Relaxed structures from a DFT study of the reaction Cl* + H* → HCl(g) (recombinative desorption) at neighbouring atoms of two dimers in one row (Si-Cl and Si-H) on otherwise clean Si(001)-2×1, strained by +1.5% in its plane

They can include metastable forms and reference structures, such as a clean host or a free molecule. Learned potentials proposed many of the starting structures, and made any amorphous part.

A slab (H32Si112), relaxed in r2SCAN+rVV10 with the first 64 atoms held:
144
Lattice="15.6054 0 0 0 15.6054 0 0 0 25" pbc="T T F"
H 1.951 0.807 6
H 5.852 0.807 6
H 9.753 0.807 6
H 13.655 0.807 6
H 1.951 3.094 6
H 5.852 3.094 6
H 9.753 3.094 6
H 13.655 3.094 6
H 1.951 4.708 6
H 5.852 4.708 6
H 9.753 4.708 6
H 13.655 4.708 6
H 1.951 6.996 6
H 5.852 6.996 6
H 9.753 6.996 6
H 13.655 6.996 6
H 1.951 8.61 6
H 5.852 8.61 6
H 9.753 8.61 6
H 13.655 8.61 6
H 1.951 10.897 6
H 5.852 10.897 6
H 9.753 10.897 6
H 13.655 10.897 6
H 1.951 12.511 6
H 5.852 12.511 6
H 9.753 12.511 6
H 13.655 12.511 6
H 1.951 14.798 6
H 5.852 14.798 6
H 9.753 14.798 6
H 13.655 14.798 6
Si 1.951 1.951 6.955
Si 5.852 1.951 6.955
Si 9.753 1.951 6.955
Si 13.655 1.951 6.955
Si 1.951 5.852 6.955
Si 5.852 5.852 6.955
Si 9.753 5.852 6.955
Si 13.655 5.852 6.955
Si 1.951 9.753 6.955
Si 5.852 9.753 6.955
Si 9.753 9.753 6.955
Si 13.655 9.753 6.955
Si 1.951 13.655 6.955
Si 5.852 13.655 6.955
Si 9.753 13.655 6.955
Si 13.655 13.655 6.955
Si 0 1.951 8.3
Si 3.901 1.951 8.3
Si 7.803 1.951 8.3
Si 11.704 1.951 8.3
Si 0 5.852 8.3
Si 3.901 5.852 8.3
Si 7.803 5.852 8.3
Si 11.704 5.852 8.3
Si 0 9.753 8.3
Si 3.901 9.753 8.3
Si 7.803 9.753 8.3
Si 11.704 9.753 8.3
Si 0 13.655 8.3
Si 3.901 13.655 8.3
Si 7.803 13.655 8.3
Si 11.704 13.655 8.3
Si 3.916 0 9.644
Si 7.738 0 9.638
Si 11.718 0 9.644
Si 15.54 0 9.638
Si 3.966 3.901 9.639
Si 7.788 3.901 9.645
Si 11.769 3.901 9.639
Si 15.591 3.901 9.644
Si 3.916 7.803 9.644
Si 7.738 7.803 9.638
Si 11.718 7.803 9.644
Si 15.54 7.803 9.638
Si 3.966 11.704 9.639
Si 7.788 11.704 9.645
Si 11.769 11.704 9.639
Si 15.591 11.704 9.645
Si 1.915 0 10.878
Si 9.718 0 10.878
Si 1.986 3.902 10.879
Si 9.789 3.901 10.879
Si 1.915 7.803 10.878
Si 9.718 7.802 10.878
Si 1.986 11.704 10.879
Si 9.789 11.704 10.879
Si 5.824 0 11.09
Si 13.626 0 11.09
Si 5.881 3.902 11.09
Si 13.683 3.902 11.09
Si 5.824 7.803 11.09
Si 13.626 7.803 11.09
Si 5.88 11.704 11.09
Si 13.683 11.704 11.09
Si 1.95 1.95 12.186
Si 9.754 1.95 12.186
Si 1.95 5.853 12.187
Si 9.753 5.852 12.187
Si 1.95 9.753 12.186
Si 9.753 9.753 12.186
Si 1.95 13.655 12.187
Si 9.753 13.655 12.187
Si 5.852 1.95 12.488
Si 13.655 1.951 12.488
Si 5.852 5.852 12.488
Si 13.655 5.852 12.487
Si 5.852 9.753 12.488
Si 13.655 9.753 12.488
Si 5.852 13.655 12.487
Si 13.654 13.655 12.488
Si 0.118 1.846 13.715
Si 7.921 1.848 13.715
Si 3.783 2.053 13.714
Si 11.587 2.054 13.715
Si 3.784 5.75 13.715
Si 11.587 5.75 13.715
Si 0.118 5.956 13.716
Si 7.92 5.955 13.716
Si 7.92 9.649 13.716
Si 0.117 9.651 13.715
Si 3.783 9.857 13.714
Si 11.586 9.857 13.715
Si 3.784 13.552 13.715
Si 11.586 13.552 13.715
Si 0.117 13.758 13.716
Si 7.92 13.758 13.715
Si 2.903 -0.001 14.442
Si 10.705 0.001 14.441
Si 0.997 3.901 14.442
Si 8.802 3.902 14.44
Si 2.903 7.804 14.442
Si 10.705 7.803 14.442
Si 0.998 11.705 14.441
Si 8.801 11.703 14.44
Si 0.674 -0.001 15.132
Si 8.477 0 15.131
Si 3.226 3.901 15.128
Si 11.03 3.902 15.13
Si 0.674 7.803 15.132
Si 8.476 7.802 15.134
Si 3.226 11.704 15.13
Si 11.028 11.704 15.13
